Relaxed structures from a DFT study of the fcc Ir(111) / 12.1 Cl atoms per nm² / fcc Ir(111) junction

They can include metastable forms and reference structures, such as a clean host or a free molecule. Learned potentials proposed many of the starting structures, and made any amorphous part.

The stack (Cl7Ir90), relaxed in r2SCAN under constraints:
97
Lattice="8.1564 0 0 -4.0782 7.0637 0 0 0 39" pbc="T T F"
Ir 0 1.57 6.5
Ir 2.719 1.57 6.5
Ir 5.438 1.57 6.5
Ir -1.359 3.924 6.5
Ir 1.359 3.924 6.5
Ir 4.078 3.924 6.5
Ir -2.719 6.279 6.5
Ir 0 6.279 6.5
Ir 2.719 6.279 6.5
Ir 1.359 0.785 8.72
Ir 4.078 0.785 8.72
Ir 6.797 0.785 8.72
Ir 0 3.139 8.72
Ir 2.719 3.139 8.72
Ir 5.438 3.139 8.72
Ir -1.359 5.494 8.72
Ir 1.359 5.494 8.72
Ir 4.078 5.494 8.72
Ir 2.718 0 10.927
Ir -1.36 2.357 10.915
Ir 1.356 2.353 10.934
Ir 4.081 2.352 10.934
Ir -0.001 4.708 10.927
Ir 2.718 4.713 10.934
Ir 5.435 4.708 10.925
Ir -4.078 7.062 10.916
Ir 1.357 7.062 10.917
Ir 2.715 1.564 13.115
Ir -1.363 3.905 13.137
Ir 1.353 3.924 13.115
Ir 4.077 3.924 13.115
Ir -2.738 6.285 13.134
Ir 0.011 6.285 13.135
Ir -0.01 1.565 13.214
Ir 5.439 1.565 13.216
Ir 2.714 6.282 13.218
Ir 2.713 3.136 15.245
Ir -1.364 5.491 15.233
Ir 1.366 0.796 15.33
Ir 4.061 0.798 15.331
Ir 0.015 3.142 15.333
Ir 5.411 3.143 15.333
Ir 1.362 5.47 15.335
Ir 4.068 5.47 15.335
Ir 6.793 0.785 15.408
Cl 2.714 0.575 17.356
Cl 0.549 4.379 17.373
Cl 4.864 4.371 17.376
Cl 6.789 0.801 17.719
Cl 2.742 2.841 20.261
Cl -3.233 6.599 20.268
Cl 0.536 6.612 20.274
Ir 0.006 0.629 22.284
Ir 5.48 0.628 22.286
Ir -1.333 2.989 22.305
Ir 1.38 3.006 22.284
Ir 4.104 3.008 22.284
Ir -2.707 5.331 22.285
Ir 0.035 5.33 22.286
Ir 2.743 0.634 22.396
Ir 2.743 5.344 22.382
Ir 6.822 1.407 24.43
Ir 0.039 3.78 24.434
Ir 5.452 3.779 24.43
Ir 1.373 1.426 24.491
Ir 4.116 1.426 24.493
Ir 2.745 3.773 24.515
Ir -1.334 6.114 24.493
Ir 1.385 6.129 24.515
Ir 4.106 6.129 24.516
Ir 0.03 2.204 26.72
Ir 2.747 2.205 26.703
Ir 5.464 2.204 26.72
Ir -1.331 4.562 26.719
Ir 1.378 4.554 26.699
Ir 4.117 4.555 26.698
Ir -2.691 6.914 26.704
Ir 0.028 6.915 26.703
Ir 2.748 6.926 26.698
Ir 0.03 0.637 28.913
Ir 2.748 0.637 28.913
Ir 5.467 0.637 28.913
Ir -1.33 2.991 28.913
Ir 1.389 2.991 28.913
Ir 4.108 2.991 28.913
Ir -2.689 5.346 28.913
Ir 0.03 5.346 28.913
Ir 2.748 5.346 28.913
Ir 1.389 1.421 31.133
Ir 4.108 1.421 31.133
Ir 6.827 1.421 31.133
Ir 0.03 3.776 31.133
Ir 2.748 3.776 31.133
Ir 5.467 3.776 31.133
Ir -1.33 6.13 31.133
Ir 1.389 6.13 31.133
Ir 4.108 6.13 31.133

The stack (Cl7Ir90), relaxed in r2SCAN under constraints:
97
Lattice="8.1564 0 0 -4.0782 7.0637 0 0 0 39" pbc="T T F"
Ir 0 1.57 6.5
Ir 2.719 1.57 6.5
Ir 5.438 1.57 6.5
Ir -1.359 3.924 6.5
Ir 1.359 3.924 6.5
Ir 4.078 3.924 6.5
Ir -2.719 6.279 6.5
Ir 0 6.279 6.5
Ir 2.719 6.279 6.5
Ir 1.359 0.785 8.72
Ir 4.078 0.785 8.72
Ir 6.797 0.785 8.72
Ir 0 3.139 8.72
Ir 2.719 3.139 8.72
Ir 5.438 3.139 8.72
Ir -1.359 5.494 8.72
Ir 1.359 5.494 8.72
Ir 4.078 5.494 8.72
Ir 8.156 0 10.927
Ir 1.362 2.352 10.934
Ir 4.078 2.356 10.917
Ir 6.793 2.352 10.934
Ir -0.001 4.713 10.934
Ir 2.716 4.708 10.925
Ir 5.437 4.708 10.927
Ir -1.361 7.063 10.917
Ir 1.36 7.062 10.917
Ir -0.003 1.564 13.115
Ir -1.366 3.924 13.115
Ir 1.359 3.924 13.116
Ir 4.075 3.905 13.134
Ir -2.707 6.285 13.135
Ir 2.701 6.285 13.135
Ir 2.72 1.565 13.219
Ir 5.429 1.563 13.218
Ir -0.004 6.282 13.219
Ir -0.005 3.137 15.244
Ir 4.074 5.492 15.232
Ir 1.342 0.799 15.334
Ir 6.807 0.796 15.334
Ir 2.694 3.142 15.334
Ir 5.451 3.14 15.332
Ir -1.356 5.47 15.334
Ir 1.35 5.472 15.334
Ir 4.075 0.783 15.415
Cl 0.004 0.624 17.375
Cl -2.198 4.393 17.37
Cl 2.163 4.394 17.378
Cl 4.063 0.776 17.737
Cl 6.706 0.632 20.661
Cl 2.643 2.972 20.66
Cl -1.426 5.353 20.662
Ir -0.071 1.421 22.598
Ir 2.632 1.392 22.599
Ir 5.334 1.421 22.599
Ir -1.446 3.747 22.599
Ir 1.257 3.774 22.598
Ir 4.01 3.776 22.598
Ir -2.823 6.131 22.599
Ir -0.069 6.13 22.598
Ir 2.632 6.1 22.599
Ir 1.26 2.189 24.764
Ir 4.009 2.188 24.764
Ir 6.712 2.216 24.764
Ir -0.068 4.543 24.763
Ir 5.338 4.544 24.764
Ir 2.634 4.571 24.763
Ir -1.444 6.925 24.764
Ir 1.261 6.899 24.765
Ir 4.009 6.897 24.763
Ir 1.277 0.631 26.981
Ir 3.997 0.629 26.981
Ir 6.715 0.63 27.011
Ir -0.081 2.983 26.981
Ir 2.636 2.984 27.011
Ir 5.355 2.985 26.981
Ir -1.442 5.338 27.011
Ir 1.277 5.34 26.981
Ir 3.997 5.338 26.981
Ir -0.082 1.415 29.195
Ir 2.637 1.415 29.195
Ir 5.356 1.415 29.195
Ir -1.441 3.769 29.195
Ir 1.277 3.769 29.195
Ir 3.996 3.769 29.195
Ir -2.801 6.124 29.195
Ir -0.082 6.124 29.195
Ir 2.637 6.124 29.195
Ir 1.277 2.199 31.415
Ir 3.996 2.199 31.415
Ir 6.715 2.199 31.415
Ir -0.082 4.554 31.415
Ir 2.637 4.554 31.415
Ir 5.356 4.554 31.415
Ir -1.441 6.908 31.415
Ir 1.277 6.908 31.415
Ir 3.996 6.908 31.415

The stack (Cl7Ir90), relaxed in r2SCAN under constraints:
97
Lattice="8.1564 0 0 -4.0782 7.0637 0 0 0 39" pbc="T T F"
Ir 0 1.57 6.5
Ir 2.719 1.57 6.5
Ir 5.438 1.57 6.5
Ir -1.359 3.924 6.5
Ir 1.359 3.924 6.5
Ir 4.078 3.924 6.5
Ir -2.719 6.279 6.5
Ir 0 6.279 6.5
Ir 2.719 6.279 6.5
Ir 1.359 0.785 8.72
Ir 4.078 0.785 8.72
Ir 6.797 0.785 8.72
Ir 0 3.139 8.72
Ir 2.719 3.139 8.72
Ir 5.438 3.139 8.72
Ir -1.359 5.494 8.72
Ir 1.359 5.494 8.72
Ir 4.078 5.494 8.72
Ir 5.438 0.002 10.916
Ir -1.36 2.354 10.927
Ir 1.359 2.359 10.934
Ir 4.076 2.353 10.925
Ir -2.719 4.709 10.926
Ir -0.002 4.709 10.917
Ir 2.72 4.708 10.917
Ir -1.356 7.061 10.934
Ir 4.075 7.062 10.934
Ir -0.006 1.569 13.116
Ir 2.719 1.57 13.115
Ir 5.435 1.551 13.136
Ir -1.347 3.931 13.134
Ir 4.06 3.931 13.134
Ir -2.721 6.273 13.115
Ir 1.355 3.928 13.219
Ir 0.002 6.275 13.218
Ir 2.711 6.274 13.218
Ir 1.355 0.781 15.244
Ir 5.434 3.137 15.232
Ir 4.054 0.788 15.335
Ir 6.813 0.787 15.334
Ir 0.004 3.116 15.336
Ir 2.71 3.117 15.333
Ir -1.374 5.507 15.332
Ir 4.088 5.506 15.332
Ir 1.358 5.493 15.414
Cl -0.821 2.036 17.379
Cl 3.505 2.029 17.38
Cl -2.712 5.296 17.365
Cl 1.353 5.498 17.735
Cl 4.536 1.029 20.66
Cl 0.452 3.392 20.66
Cl 4.506 5.76 20.665
Ir 0.44 1.806 22.598
Ir 3.142 1.832 22.599
Ir 5.894 1.833 22.598
Ir -0.938 4.188 22.598
Ir 1.816 4.187 22.598
Ir 4.517 4.158 22.6
Ir -2.263 6.543 22.599
Ir 0.439 6.513 22.599
Ir 3.141 6.542 22.6
Ir 3.146 0.247 24.764
Ir 5.894 0.246 24.764
Ir 0.44 0.274 24.764
Ir -0.932 2.602 24.764
Ir 1.817 2.6 24.763
Ir 4.52 2.628 24.764
Ir -2.261 4.955 24.764
Ir 0.441 4.983 24.764
Ir 3.145 4.957 24.765
Ir 1.805 1.041 26.981
Ir 4.521 1.042 27.011
Ir 7.241 1.043 26.981
Ir 0.444 3.396 27.011
Ir 3.163 3.398 26.981
Ir 5.883 3.396 26.981
Ir -0.916 5.752 26.981
Ir 1.804 5.75 26.981
Ir 4.522 5.751 27.011
Ir 0.445 1.827 29.195
Ir 3.163 1.827 29.195
Ir 5.882 1.827 29.195
Ir -0.915 4.182 29.195
Ir 1.804 4.182 29.195
Ir 4.523 4.182 29.195
Ir -2.274 6.536 29.195
Ir 0.445 6.536 29.195
Ir 3.163 6.536 29.195
Ir 0.445 0.258 31.415
Ir 3.163 0.258 31.415
Ir 5.882 0.258 31.415
Ir -0.915 2.612 31.415
Ir 1.804 2.612 31.415
Ir 4.523 2.612 31.415
Ir -2.274 4.967 31.415
Ir 0.445 4.967 31.415
Ir 3.163 4.967 31.415

The stack (Cl7Ir90), relaxed in r2SCAN under constraints:
97
Lattice="8.1564 0 0 -4.0782 7.0637 0 0 0 39" pbc="T T F"
Ir 0 1.57 6.5
Ir 2.719 1.57 6.5
Ir 5.438 1.57 6.5
Ir -1.359 3.924 6.5
Ir 1.359 3.924 6.5
Ir 4.078 3.924 6.5
Ir -2.719 6.279 6.5
Ir 0 6.279 6.5
Ir 2.719 6.279 6.5
Ir 1.359 0.785 8.72
Ir 4.078 0.785 8.72
Ir 6.797 0.785 8.72
Ir 0 3.139 8.72
Ir 2.719 3.139 8.72
Ir 5.438 3.139 8.72
Ir -1.359 5.494 8.72
Ir 1.359 5.494 8.72
Ir 4.078 5.494 8.72
Ir 5.436 0 10.927
Ir -1.357 2.352 10.934
Ir 1.358 2.356 10.916
Ir 4.075 2.352 10.933
Ir -2.72 4.712 10.934
Ir -0.003 4.707 10.926
Ir 2.718 4.708 10.927
Ir -1.359 7.062 10.917
Ir 4.076 7.062 10.917
Ir 5.433 1.563 13.116
Ir -1.361 3.923 13.116
Ir 1.355 3.904 13.136
Ir 4.07 3.923 13.116
Ir -0.019 6.284 13.136
Ir 2.728 6.284 13.136
Ir 0 1.564 13.216
Ir 2.708 1.564 13.215
Ir -2.724 6.281 13.217
Ir 5.431 3.135 15.245
Ir 1.354 5.491 15.235
Ir 4.086 0.795 15.333
Ir 6.777 0.798 15.334
Ir -0.026 3.141 15.334
Ir 2.732 3.14 15.333
Ir -1.371 5.47 15.334
Ir 4.08 5.469 15.334
Ir 1.354 0.782 15.406
Cl 5.43 0.621 17.372
Cl -0.57 4.379 17.377
Cl 3.257 4.388 17.373
Cl 1.339 0.773 17.713
Cl -0.863 1.973 20.366
Cl 3.526 1.972 20.365
Cl -2.746 5.253 20.363
Ir 4.037 0.69 22.381
Ir 6.781 0.691 22.383
Ir -0.011 3.052 22.382
Ir 2.672 3.054 22.381
Ir -1.385 5.432 22.382
Ir 1.332 5.414 22.403
Ir 4.045 5.43 22.382
Ir 1.331 0.704 22.478
Ir 5.409 3.058 22.492
Ir 1.332 3.831 24.528
Ir -0.038 6.204 24.527
Ir 2.705 6.206 24.531
Ir -0.028 1.49 24.612
Ir 2.694 1.49 24.612
Ir 5.411 1.475 24.59
Ir -1.375 3.851 24.589
Ir 4.039 3.851 24.588
Ir -2.746 6.197 24.612
Ir 1.335 2.287 26.795
Ir 4.053 2.275 26.801
Ir 6.772 2.276 26.8
Ir -0.027 4.628 26.817
Ir 2.696 4.629 26.817
Ir 5.413 4.629 26.8
Ir -1.374 6.979 26.795
Ir 1.335 6.986 26.817
Ir 4.044 6.979 26.796
Ir 1.336 0.706 29.01
Ir 4.055 0.706 29.01
Ir 6.774 0.706 29.01
Ir -0.024 3.061 29.01
Ir 2.695 3.061 29.01
Ir 5.414 3.061 29.01
Ir -1.383 5.415 29.01
Ir 1.336 5.415 29.01
Ir 4.055 5.415 29.01
Ir -0.024 1.491 31.23
Ir 2.695 1.491 31.23
Ir 5.414 1.491 31.23
Ir -1.383 3.845 31.23
Ir 1.336 3.845 31.23
Ir 4.055 3.845 31.23
Ir -2.742 6.2 31.23
Ir -0.024 6.2 31.23
Ir 2.695 6.2 31.23

The stack (Cl7Ir90), relaxed in r2SCAN under constraints:
97
Lattice="8.1564 0 0 -4.0782 7.0637 0 0 0 39" pbc="T T F"
Ir 0 1.57 6.5
Ir 2.719 1.57 6.5
Ir 5.438 1.57 6.5
Ir -1.359 3.924 6.5
Ir 1.359 3.924 6.5
Ir 4.078 3.924 6.5
Ir -2.719 6.279 6.5
Ir 0 6.279 6.5
Ir 2.719 6.279 6.5
Ir 1.359 0.785 8.72
Ir 4.078 0.785 8.72
Ir 6.797 0.785 8.72
Ir 0 3.139 8.72
Ir 2.719 3.139 8.72
Ir 5.438 3.139 8.72
Ir -1.359 5.494 8.72
Ir 1.359 5.494 8.72
Ir 4.078 5.494 8.72
Ir 2.717 -0.001 10.917
Ir 5.438 -0.001 10.917
Ir 8.155 0.001 10.927
Ir 1.362 2.352 10.934
Ir 4.078 2.356 10.917
Ir 6.793 2.353 10.934
Ir -0.001 4.713 10.934
Ir 2.716 4.708 10.925
Ir 5.437 4.709 10.927
Ir -0.004 1.565 13.115
Ir -1.366 3.925 13.115
Ir 1.358 3.925 13.115
Ir 4.075 3.906 13.135
Ir -2.708 6.286 13.136
Ir 2.7 6.286 13.135
Ir 2.719 1.566 13.219
Ir 5.428 1.565 13.218
Ir -0.004 6.283 13.219
Ir -0.005 3.138 15.244
Ir 4.074 5.493 15.233
Ir 1.34 0.801 15.335
Ir 6.806 0.797 15.334
Ir 2.693 3.144 15.334
Ir 5.452 3.143 15.333
Ir -1.356 5.472 15.334
Ir 1.349 5.473 15.335
Ir 4.074 0.785 15.41
Cl -0.005 0.619 17.376
Cl -2.18 4.396 17.373
Cl 2.161 4.389 17.38
Cl 4.044 0.791 17.725
Cl 0.991 2.496 20.94
Cl 5.061 4.854 20.941
Cl 5.079 0.132 20.952
Ir 0.98 0.904 22.885
Ir 3.682 0.933 22.886
Ir 6.435 0.933 22.884
Ir -0.397 3.288 22.885
Ir 2.356 3.287 22.884
Ir 5.058 3.258 22.885
Ir -1.722 5.643 22.884
Ir 0.98 5.613 22.885
Ir 3.683 5.642 22.885
Ir 2.357 1.7 25.05
Ir 5.06 1.729 25.05
Ir -1.721 4.054 25.049
Ir 0.981 4.083 25.05
Ir -3.097 6.438 25.049
Ir 2.357 6.409 25.05
Ir -0.392 1.702 25.051
Ir 3.686 4.056 25.05
Ir -0.392 6.41 25.05
Ir 2.345 0.141 27.267
Ir 5.062 0.142 27.296
Ir 7.781 0.143 27.267
Ir 0.984 2.496 27.298
Ir 3.703 2.498 27.267
Ir 6.423 2.496 27.267
Ir -0.376 4.852 27.267
Ir 2.344 4.85 27.267
Ir 5.062 4.851 27.296
Ir 0.984 0.927 29.481
Ir 3.703 0.927 29.481
Ir 6.422 0.927 29.481
Ir -0.376 3.282 29.481
Ir 2.343 3.282 29.481
Ir 5.062 3.282 29.481
Ir -1.735 5.636 29.481
Ir 0.984 5.636 29.481
Ir 3.703 5.636 29.481
Ir -0.376 1.712 31.701
Ir 2.343 1.712 31.701
Ir 5.062 1.712 31.701
Ir -1.735 4.067 31.701
Ir 0.984 4.067 31.701
Ir 3.703 4.067 31.701
Ir -3.094 6.421 31.701
Ir -0.376 6.421 31.701
Ir 2.343 6.421 31.701

The stack (Cl7Ir90), relaxed in r2SCAN under constraints:
97
Lattice="8.1564 0 0 -4.0782 7.0637 0 0 0 39" pbc="T T F"
Ir 0 1.57 6.5
Ir 2.719 1.57 6.5
Ir 5.438 1.57 6.5
Ir -1.359 3.924 6.5
Ir 1.359 3.924 6.5
Ir 4.078 3.924 6.5
Ir -2.719 6.279 6.5
Ir 0 6.279 6.5
Ir 2.719 6.279 6.5
Ir 1.359 0.785 8.72
Ir 4.078 0.785 8.72
Ir 6.797 0.785 8.72
Ir 0 3.139 8.72
Ir 2.719 3.139 8.72
Ir 5.438 3.139 8.72
Ir -1.359 5.494 8.72
Ir 1.359 5.494 8.72
Ir 4.078 5.494 8.72
Ir -0.001 0.004 10.934
Ir 5.437 -0.001 10.927
Ir 1.36 2.354 10.917
Ir 4.077 2.355 10.927
Ir 6.795 2.354 10.917
Ir -2.716 4.707 10.934
Ir 0 4.711 10.917
Ir 2.716 4.707 10.934
Ir -1.362 7.062 10.925
Ir 2.701 1.577 13.135
Ir 5.449 1.576 13.136
Ir 4.075 3.919 13.115
Ir -2.719 6.279 13.115
Ir -0.003 6.26 13.135
Ir 2.712 6.279 13.115
Ir -0.004 1.573 13.218
Ir -1.359 3.92 13.218
Ir 1.351 3.92 13.217
Ir 4.075 0.783 15.233
Ir 4.074 5.492 15.244
Ir 1.35 0.763 15.334
Ir 6.801 0.762 15.334
Ir 2.729 3.151 15.334
Ir 5.419 3.155 15.334
Ir -1.384 5.497 15.334
Ir 1.375 5.497 15.333
Ir -0.003 3.139 15.406
Cl 4.077 2.975 17.375
Cl -1.913 6.743 17.379
Cl 1.895 6.753 17.375
Cl -0.02 3.136 17.719
Cl 4.283 0.648 21.022
Cl 0.205 2.995 21.045
Cl 4.284 5.356 21.025
Ir 0.197 1.408 22.971
Ir 2.9 1.437 22.97
Ir 5.651 1.438 22.969
Ir -1.18 3.793 22.971
Ir 1.575 3.793 22.97
Ir 4.275 3.763 22.971
Ir -2.505 6.147 22.97
Ir 0.197 6.119 22.97
Ir 2.899 6.147 22.97
Ir -1.175 2.206 25.135
Ir 1.575 2.205 25.135
Ir 4.277 2.234 25.134
Ir -2.504 4.56 25.135
Ir 0.199 4.588 25.135
Ir 2.904 4.561 25.136
Ir -3.879 6.942 25.136
Ir -1.175 6.915 25.135
Ir 1.575 6.914 25.134
Ir 1.562 0.646 27.352
Ir 4.28 0.647 27.381
Ir 6.999 0.648 27.352
Ir 0.201 3.001 27.381
Ir 2.92 3.003 27.352
Ir 5.64 3 27.352
Ir -1.158 5.357 27.352
Ir 1.562 5.355 27.352
Ir 4.28 5.356 27.383
Ir 0.202 1.432 29.566
Ir 2.921 1.432 29.566
Ir 5.64 1.432 29.566
Ir -1.157 3.787 29.566
Ir 1.561 3.787 29.566
Ir 4.28 3.787 29.566
Ir -2.517 6.141 29.566
Ir 0.202 6.141 29.566
Ir 2.921 6.141 29.566
Ir -1.157 2.217 31.786
Ir 1.561 2.217 31.786
Ir 4.28 2.217 31.786
Ir -2.517 4.571 31.786
Ir 0.202 4.571 31.786
Ir 2.921 4.571 31.786
Ir -3.876 6.926 31.786
Ir -1.157 6.926 31.786
Ir 1.561 6.926 31.786

The stack (Cl7Ir90), relaxed in r2SCAN under constraints:
97
Lattice="8.1564 0 0 -4.0782 7.0637 0 0 0 39" pbc="T T F"
Ir 0 1.57 6.5
Ir 2.719 1.57 6.5
Ir 5.438 1.57 6.5
Ir -1.359 3.924 6.5
Ir 1.359 3.924 6.5
Ir 4.078 3.924 6.5
Ir -2.719 6.279 6.5
Ir 0 6.279 6.5
Ir 2.719 6.279 6.5
Ir 1.359 0.785 8.72
Ir 4.078 0.785 8.72
Ir 6.797 0.785 8.72
Ir 0 3.139 8.72
Ir 2.719 3.139 8.72
Ir 5.438 3.139 8.72
Ir -1.359 5.494 8.72
Ir 1.359 5.494 8.72
Ir 4.078 5.494 8.72
Ir 8.155 0.001 10.916
Ir 1.358 2.353 10.927
Ir 4.076 2.358 10.934
Ir 6.793 2.353 10.926
Ir -0.002 4.709 10.927
Ir 2.715 4.707 10.917
Ir 5.438 4.708 10.916
Ir -1.364 7.061 10.933
Ir 1.361 7.061 10.935
Ir -0.006 1.55 13.136
Ir 2.71 1.568 13.116
Ir 5.434 1.569 13.116
Ir -1.381 3.93 13.137
Ir 1.367 3.93 13.136
Ir -0.007 6.273 13.116
Ir 4.071 3.927 13.217
Ir -2.731 6.273 13.216
Ir 2.717 6.273 13.216
Ir 4.069 0.781 15.245
Ir -0.007 3.136 15.235
Ir 1.37 0.785 15.333
Ir 6.768 0.787 15.333
Ir 2.719 3.115 15.333
Ir 5.424 3.115 15.334
Ir -1.355 5.504 15.333
Ir 1.337 5.508 15.334
Ir 4.07 5.491 15.407
Cl 1.881 2.041 17.367
Cl 6.22 2.023 17.374
Cl -0.014 5.323 17.368
Cl 4.043 5.485 17.716
Cl -1.212 2.738 21.014
Cl -3.06 5.996 21.03
Cl 0.721 6.041 21.007
Ir 1.493 0.23 23.04
Ir 4.238 0.227 23.036
Ir 0.149 2.553 23.038
Ir 5.579 2.551 23.038
Ir 1.521 4.932 23.036
Ir 4.204 4.93 23.04
Ir 6.942 0.216 23.135
Ir 2.861 2.57 23.059
Ir -1.215 4.925 23.149
Ir 1.488 1.778 25.187
Ir 4.232 1.779 25.182
Ir 0.154 4.133 25.243
Ir 5.568 4.132 25.248
Ir 2.861 4.152 25.183
Ir -1.217 6.508 25.245
Ir 6.939 1.785 25.268
Ir 1.5 6.492 25.269
Ir 4.221 6.493 25.269
Ir 0.148 1.004 27.453
Ir 2.858 0.996 27.472
Ir 5.566 1.003 27.452
Ir -1.22 3.353 27.456
Ir 1.496 3.354 27.473
Ir 4.219 3.354 27.472
Ir -2.579 5.707 27.456
Ir 0.139 5.707 27.458
Ir 2.857 5.696 27.452
Ir 1.497 0.212 29.666
Ir 4.216 0.212 29.666
Ir 6.934 0.212 29.666
Ir 0.137 2.567 29.666
Ir 2.856 2.567 29.666
Ir 5.575 2.567 29.666
Ir -1.222 4.921 29.666
Ir 1.497 4.921 29.666
Ir 4.216 4.921 29.666
Ir 1.497 1.782 31.886
Ir 4.216 1.782 31.886
Ir 6.934 1.782 31.886
Ir 0.137 4.136 31.886
Ir 2.856 4.136 31.886
Ir 5.575 4.136 31.886
Ir -1.222 6.491 31.886
Ir 1.497 6.491 31.886
Ir 4.216 6.491 31.886

The stack (Cl7Ir89), relaxed in r2SCAN under constraints:
96
Lattice="8.1564 0 0 -4.0782 7.0637 0 0 0 39" pbc="T T F"
Ir 0 1.57 6.5
Ir 2.719 1.57 6.5
Ir 5.438 1.57 6.5
Ir -1.359 3.924 6.5
Ir 1.359 3.924 6.5
Ir 4.078 3.924 6.5
Ir -2.719 6.279 6.5
Ir 0 6.279 6.5
Ir 2.719 6.279 6.5
Ir 1.359 0.785 8.72
Ir 4.078 0.785 8.72
Ir 6.797 0.785 8.72
Ir 0 3.139 8.72
Ir 2.719 3.139 8.72
Ir 5.438 3.139 8.72
Ir -1.359 5.494 8.72
Ir 1.359 5.494 8.72
Ir 4.078 5.494 8.72
Ir 2.717 0.002 10.916
Ir -1.361 2.358 10.934
Ir 1.356 2.353 10.925
Ir 4.077 2.354 10.927
Ir 0 4.708 10.916
Ir 2.717 4.709 10.927
Ir 5.434 4.708 10.916
Ir -4.076 7.061 10.934
Ir 1.355 7.062 10.933
Ir -0.003 1.569 13.115
Ir 2.713 1.551 13.135
Ir 5.429 1.569 13.115
Ir 1.339 3.931 13.135
Ir 4.087 3.93 13.136
Ir 2.713 6.273 13.115
Ir -1.365 3.927 13.216
Ir -2.72 6.274 13.216
Ir -0.011 6.274 13.215
Ir 6.789 0.782 15.245
Ir 2.713 3.137 15.234
Ir 1.332 0.787 15.333
Ir 4.091 0.786 15.332
Ir -0.013 3.117 15.333
Ir 5.439 3.116 15.333
Ir 1.366 5.506 15.332
Ir 4.057 5.509 15.333
Ir -1.366 5.492 15.405
Cl 0.809 2.038 17.371
Cl 4.604 2.044 17.368
Cl 2.711 5.321 17.368
Cl -1.375 5.487 17.71
Cl -1.355 2.788 20.229
Cl -3.697 6.845 20.229
Cl 0.973 6.836 20.223
Ir 1.39 0.784 22.15
Ir 0.019 3.16 22.15
Ir 5.43 3.161 22.15
Ir 4.097 5.47 22.15
Ir 4.058 0.783 22.15
Ir 2.727 3.14 22.158
Ir -1.354 5.493 22.192
Ir 1.352 5.471 22.15
Ir -0.019 1.554 24.298
Ir 2.725 1.57 24.28
Ir 5.47 1.555 24.297
Ir -1.352 3.901 24.33
Ir 1.367 3.923 24.28
Ir 4.085 3.924 24.283
Ir -2.732 6.291 24.33
Ir 0.029 6.291 24.331
Ir 2.726 6.307 24.297
Ir 0.006 0.002 26.523
Ir 2.727 0.015 26.521
Ir 5.445 0 26.525
Ir -1.352 2.353 26.523
Ir 0.02 4.703 26.521
Ir 5.433 4.702 26.521
Ir 1.367 2.355 26.558
Ir 4.086 2.355 26.559
Ir 2.726 4.709 26.559
Ir 1.367 0.786 28.737
Ir 4.086 0.786 28.737
Ir 6.804 0.786 28.737
Ir 0.007 3.14 28.737
Ir 2.726 3.14 28.737
Ir 5.445 3.14 28.737
Ir -1.352 5.495 28.737
Ir 1.367 5.495 28.737
Ir 4.086 5.495 28.737
Ir 0.007 1.571 30.957
Ir 2.726 1.571 30.957
Ir 5.445 1.571 30.957
Ir -1.352 3.925 30.957
Ir 1.367 3.925 30.957
Ir 4.086 3.925 30.957
Ir -2.711 6.28 30.957
Ir 0.007 6.28 30.957
Ir 2.726 6.28 30.957

The stack (Cl7Ir89), relaxed in r2SCAN under constraints:
96
Lattice="8.1564 0 0 -4.0782 7.0637 0 0 0 39" pbc="T T F"
Ir 0 1.57 6.5
Ir 2.719 1.57 6.5
Ir 5.438 1.57 6.5
Ir -1.359 3.924 6.5
Ir 1.359 3.924 6.5
Ir 4.078 3.924 6.5
Ir -2.719 6.279 6.5
Ir 0 6.279 6.5
Ir 2.719 6.279 6.5
Ir 1.359 0.785 8.72
Ir 4.078 0.785 8.72
Ir 6.797 0.785 8.72
Ir 0 3.139 8.72
Ir 2.719 3.139 8.72
Ir 5.438 3.139 8.72
Ir -1.359 5.494 8.72
Ir 1.359 5.494 8.72
Ir 4.078 5.494 8.72
Ir -0.002 0.004 10.934
Ir 5.436 0 10.927
Ir 1.359 2.354 10.916
Ir 4.076 2.355 10.927
Ir 6.793 2.353 10.915
Ir -2.717 4.707 10.934
Ir -0.001 4.711 10.916
Ir 2.715 4.708 10.933
Ir -1.363 7.063 10.925
Ir 2.699 1.578 13.134
Ir 5.446 1.577 13.139
Ir 4.073 3.92 13.115
Ir -2.722 6.279 13.115
Ir -0.004 6.261 13.134
Ir 2.711 6.28 13.115
Ir -0.007 1.574 13.215
Ir -1.361 3.919 13.215
Ir 1.348 3.92 13.216
Ir 4.073 0.785 15.234
Ir 4.072 5.493 15.245
Ir 1.346 0.767 15.329
Ir 6.798 0.762 15.334
Ir 2.726 3.153 15.334
Ir 5.416 3.156 15.335
Ir -1.384 5.496 15.329
Ir 1.373 5.498 15.333
Ir -0.008 3.139 15.408
Cl 4.075 3.008 17.373
Cl 1.925 6.738 17.373
Cl -1.862 6.778 17.351
Cl -0.034 3.13 17.718
Cl 2.154 1.689 20.279
Cl -0.175 5.722 20.279
Cl 4.462 5.71 20.268
Ir 0.78 2.044 22.205
Ir 3.523 2.042 22.206
Ir 6.233 2.024 22.212
Ir -0.554 4.355 22.205
Ir 2.151 4.376 22.249
Ir 4.856 4.356 22.206
Ir 0.815 6.732 22.206
Ir 3.486 6.729 22.206
Ir 6.232 0.454 24.334
Ir -0.566 2.808 24.337
Ir 4.873 2.807 24.334
Ir 0.819 0.439 24.352
Ir 3.486 0.438 24.353
Ir 2.154 2.784 24.386
Ir -1.925 5.191 24.352
Ir 0.774 5.174 24.386
Ir 3.534 5.175 24.386
Ir -0.565 1.239 26.613
Ir 2.154 1.236 26.578
Ir 4.873 1.239 26.612
Ir -1.924 3.593 26.613
Ir 0.782 3.586 26.576
Ir 3.526 3.586 26.576
Ir -3.284 5.948 26.58
Ir -0.567 5.949 26.578
Ir 2.154 5.962 26.576
Ir 0.795 2.024 28.792
Ir 3.514 2.024 28.792
Ir 6.232 2.024 28.792
Ir -0.565 4.378 28.792
Ir 2.154 4.378 28.792
Ir 4.873 4.378 28.792
Ir -1.924 6.733 28.792
Ir 0.795 6.733 28.792
Ir 3.514 6.733 28.792
Ir 0.795 0.454 31.012
Ir 3.514 0.454 31.012
Ir 6.232 0.454 31.012
Ir -0.565 2.808 31.012
Ir 2.154 2.808 31.012
Ir 4.873 2.808 31.012
Ir -1.924 5.163 31.012
Ir 0.795 5.163 31.012
Ir 3.514 5.163 31.012
